Relaxed surfaces of UPaAs4 (P21/m)

Miller indices refer to the conventional cell with roughly a = 8.0 Å, b = 4.0 Å, c = 8.3 Å, beta = 90.0°. A slab's termination, or an adsorbate's site, needn't be the most stable one. Unless it was free, the lattice is the bulk crystal's, which may come from another functional.

A (001) slab (16 As, 4 Pa and 4 U atoms), relaxed in RPBE:
24
Lattice="8.0915 0 0 0.0035 8.0095 0 0 0 21.3827" pbc="T T F"
As 3.045 1.027 7.649
As 7.091 1.027 7.649
As 3.048 5.01 7.647
As 7.094 5.01 7.647
Pa 1.023 3.018 8.421
Pa 5.069 3.018 8.421
U 1.026 7.024 8.413
U 5.072 7.024 8.413
As 1.024 1.012 10.697
As 5.07 1.012 10.697
As 3.048 3.014 10.69
As 7.093 3.014 10.69
As 1.024 5.027 10.692
As 5.069 5.027 10.692
As 3.047 7.029 10.686
As 7.093 7.029 10.686
U 3.045 1.017 12.97
U 7.091 1.017 12.97
Pa 3.048 5.023 12.962
Pa 7.094 5.023 12.962
As 1.023 3.031 13.736
As 5.069 3.031 13.736
As 1.026 7.014 13.733
As 5.072 7.014 13.733

A (001) slab with H added as an adsorbate (16 As, 1 H, 4 Pa and 4 U atoms), relaxed in RPBE with the first 16 atoms held:
25
Lattice="0.0035 8.0095 0 -8.0915 0 0 0 0 21.3827" pbc="T T F"
As -5.047 1.027 6.399
As -1.001 1.027 6.399
As -5.043 5.01 6.397
As -0.997 5.01 6.397
Pa -7.068 3.018 7.171
Pa -3.023 3.018 7.171
U -7.066 7.024 7.163
U -3.02 7.024 7.163
As -7.067 1.012 9.447
As -3.022 1.012 9.447
As -5.044 3.014 9.44
As -0.998 3.014 9.44
As -7.068 5.027 9.442
As -3.022 5.027 9.442
As -5.045 7.029 9.436
As -0.999 7.029 9.436
U -5.011 0.981 11.715
U -1.036 0.981 11.715
Pa -5.003 5.064 11.692
Pa -1.039 5.064 11.692
As -3.023 3.04 12.497
As -7.066 7.002 12.495
As -3.02 6.995 12.535
As -7.069 3.031 12.605
H -7.069 3.163 14.14

A (001) slab with CO added as an adsorbate (16 As, 1 C, 1 O, 4 Pa and 4 U atoms), relaxed in RPBE with the first 16 atoms held:
26
Lattice="0.0035 8.0095 0 -8.0915 0 0 0 0 21.3827" pbc="T T F"
As -5.047 1.027 6.399
As -1.001 1.027 6.399
As -5.043 5.01 6.397
As -0.997 5.01 6.397
Pa -7.068 3.018 7.171
Pa -3.023 3.018 7.171
U -7.066 7.024 7.163
U -3.02 7.024 7.163
As -7.067 1.012 9.447
As -3.022 1.012 9.447
As -5.044 3.014 9.44
As -0.998 3.014 9.44
As -7.068 5.027 9.442
As -3.022 5.027 9.442
As -5.045 7.029 9.436
As -0.999 7.029 9.436
U -5.044 1.016 11.733
U -1.001 1.016 11.721
Pa -5.041 5.022 11.709
Pa -0.995 5.022 11.776
As -7.061 3.028 12.507
As -3.03 3.027 12.512
As -7.057 7.016 12.506
As -3.026 7.016 12.512
C -0.896 5.018 14.38
O -0.852 5.017 15.526

A (001) slab with CO added as an adsorbate (16 As, 1 C, 1 O, 4 Pa and 4 U atoms, net moment 3.8 μB), relaxed in RPBE with the first 16 atoms held:
26
Lattice="0.0035 8.0095 0 -8.0915 0 0 0 0 21.3827" pbc="T T F"
As -5.047 1.027 6.399
As -1.001 1.027 6.399
As -5.043 5.01 6.397
As -0.997 5.01 6.397
Pa -7.068 3.018 7.171
Pa -3.023 3.018 7.171
U -7.066 7.024 7.163
U -3.02 7.024 7.163
As -7.067 1.012 9.447
As -3.022 1.012 9.447
As -5.044 3.014 9.44
As -0.998 3.014 9.44
As -7.068 5.027 9.442
As -3.022 5.027 9.442
As -5.045 7.029 9.436
As -0.999 7.029 9.436
U -5.047 1.016 11.723
Pa -5.044 5.022 11.722
Pa -0.998 5.022 11.712
U -0.998 1.016 11.79
As -7.064 3.04 12.505
As -3.025 3.037 12.502
As -7.063 7.004 12.503
As -3.024 7.003 12.503
C -1.001 1.021 14.343
O -1.002 1.023 15.491
